Relaxed surfaces of HfZr9In2 (Amm2)

Miller indices refer to the conventional cell with roughly a = 10.3 Å, b = 9.6 Å, c = 5.5 Å. A slab's termination, or an adsorbate's site, needn't be the most stable one. Unless it was free, the lattice is the bulk crystal's, which may come from another functional.

A (100) slab (1 Hf, 2 In and 9 Zr atoms), relaxed in r2SCAN with the first 6 atoms held:
12
Lattice="5.5286 0 0 2.7643 4.8041 0 0 0 22.7586" pbc="T T F"
Hf 5.488 0 10.082
Zr 2.796 1.55 10.082
Zr 5.56 3.254 10.082
In 3.687 0 12.664
Zr 6.44 1.593 12.659
Zr 3.676 3.211 12.659
In 3.679 0 7.386
Zr 6.43 1.582 7.661
Zr 3.666 3.223 7.661
Zr 2.812 1.539 15.138
Zr 5.576 3.265 15.138
Zr 5.454 0 15.165

A (100) slab (1 Hf, 2 In and 9 Zr atoms), relaxed in r2SCAN with the first 6 atoms held:
12
Lattice="5.5286 0 0 2.7643 4.8041 0 0 0 22.7586" pbc="T T F"
Zr 5.454 0 6.344
Zr 2.812 1.539 6.37
Zr 5.576 3.265 6.37
In 3.687 0 8.844
Zr 6.44 1.593 8.85
Zr 3.676 3.211 8.85
Hf 5.506 0 11.487
Zr 2.808 1.556 11.517
Zr 5.572 3.248 11.517
Zr 6.431 1.571 13.917
Zr 3.667 3.233 13.917
In 3.686 0 14.202

A (100) slab with H added as an adsorbate (1 H, 1 Hf, 2 In and 9 Zr atoms), relaxed in r2SCAN with the first 6 atoms held:
13
Lattice="5.5286 0 0 2.7643 4.8041 0 0 0 22.7586" pbc="T T F"
In 3.679 0 6.136
Zr 6.43 1.582 6.411
Zr 3.666 3.223 6.411
Hf 5.488 0 8.832
Zr 2.796 1.55 8.832
Zr 5.56 3.254 8.832
In 3.68 0.007 11.428
Zr 6.416 1.594 11.457
Zr 3.651 3.228 11.581
Zr 5.452 0.143 14.02
Zr 2.686 1.486 13.973
Zr 5.666 3.217 13.981
H 6.453 1.633 15.147

A (100) slab with H added as an adsorbate (1 H, 1 Hf, 2 In and 9 Zr atoms), relaxed in r2SCAN with the first 6 atoms held:
13
Lattice="5.5286 0 0 2.7643 4.8041 0 0 0 22.7586" pbc="T T F"
In 3.679 0 6.136
Zr 6.43 1.582 6.411
Zr 3.666 3.223 6.411
Hf 5.488 0 8.832
Zr 2.796 1.55 8.832
Zr 5.56 3.254 8.832
In 3.688 0.002 11.423
Zr 6.436 1.592 11.462
Zr 3.673 3.216 11.6
Zr 5.424 0.114 13.992
Zr 2.721 1.458 13.976
Zr 5.681 3.235 13.976
H 6.438 4.803 15.128

A (100) slab with H added as an adsorbate (1 H, 1 Hf, 2 In and 9 Zr atoms), relaxed in r2SCAN with the first 6 atoms held:
13
Lattice="5.5286 0 0 2.7643 4.8041 0 0 0 22.7586" pbc="T T F"
In 3.679 0 6.136
Zr 6.43 1.582 6.411
Zr 3.666 3.223 6.411
Hf 5.488 0 8.832
Zr 2.796 1.55 8.832
Zr 5.56 3.254 8.832
In 3.646 0.017 11.413
Zr 3.577 3.281 11.492
Zr 6.332 1.577 11.584
Zr 2.85 1.6 13.898
Zr 5.527 3.329 13.929
Zr 8.176 4.738 14.111
H 1.794 3.059 15.056

A (100) slab (1 Hf, 2 In and 9 Zr atoms), relaxed in r2SCAN with the first 6 atoms held:
12
Lattice="5.5286 0 0 2.7643 4.8041 0 0 0 22.7586" pbc="T T F"
In 3.679 0 6.136
Zr 6.43 1.582 6.411
Zr 3.666 3.223 6.411
Hf 5.488 0 8.832
Zr 2.796 1.55 8.832
Zr 5.56 3.254 8.832
In 3.663 0.005 11.41
Zr 6.358 1.568 11.459
Zr 3.599 3.255 11.615
Zr 2.679 1.455 13.906
Zr 5.683 3.232 13.917
Zr 5.41 0.144 14.09

A (100) slab with OH added as an adsorbate (1 H, 1 Hf, 2 In, 1 O and 9 Zr atoms), relaxed in r2SCAN with the first 6 atoms held:
14
Lattice="5.5286 0 0 2.7643 4.8041 0 0 0 22.7586" pbc="T T F"
In 3.679 0 6.136
Zr 6.43 1.582 6.411
Zr 3.666 3.223 6.411
Hf 5.488 0 8.832
Zr 2.796 1.55 8.832
Zr 5.56 3.254 8.832
In 3.666 0.013 11.427
Zr 6.399 1.603 11.544
Zr 3.621 3.241 11.531
Zr 2.819 1.534 13.946
Zr 5.557 3.252 13.956
Zr 8.229 4.785 14.003
O 1.861 3.115 15.237
H 1.867 3.097 16.2

A (100) slab with OH added as an adsorbate (1 H, 1 Hf, 2 In, 1 O and 9 Zr atoms), relaxed in r2SCAN with the first 6 atoms held:
14
Lattice="5.5286 0 0 2.7643 4.8041 0 0 0 22.7586" pbc="T T F"
In 3.679 0 6.136
Zr 6.43 1.582 6.411
Zr 3.666 3.223 6.411
Hf 5.488 0 8.832
Zr 2.796 1.55 8.832
Zr 5.56 3.254 8.832
In 6.448 4.803 11.435
Zr 6.423 1.588 11.506
Zr 3.659 3.216 11.539
Zr 5.466 0.077 14.005
Zr 2.745 1.515 13.972
Zr 5.614 3.235 13.98
O 6.456 1.621 15.303
H 0.938 1.63 16.265

A (100) slab (1 Hf, 2 In and 9 Zr atoms), relaxed in r2SCAN with the first 6 atoms held:
12
Lattice="5.5286 0 0 2.7643 4.8041 0 0 0 22.7586" pbc="T T F"
In 3.679 0 6.136
Zr 6.43 1.582 6.411
Zr 3.666 3.223 6.411
Hf 5.488 0 8.832
Zr 2.796 1.55 8.832
Zr 5.56 3.254 8.832
In 3.678 0.002 11.409
Zr 6.402 1.577 11.549
Zr 3.641 3.235 11.534
Zr 2.818 1.534 13.935
Zr 5.563 3.284 13.938
Zr 8.193 4.788 14.02
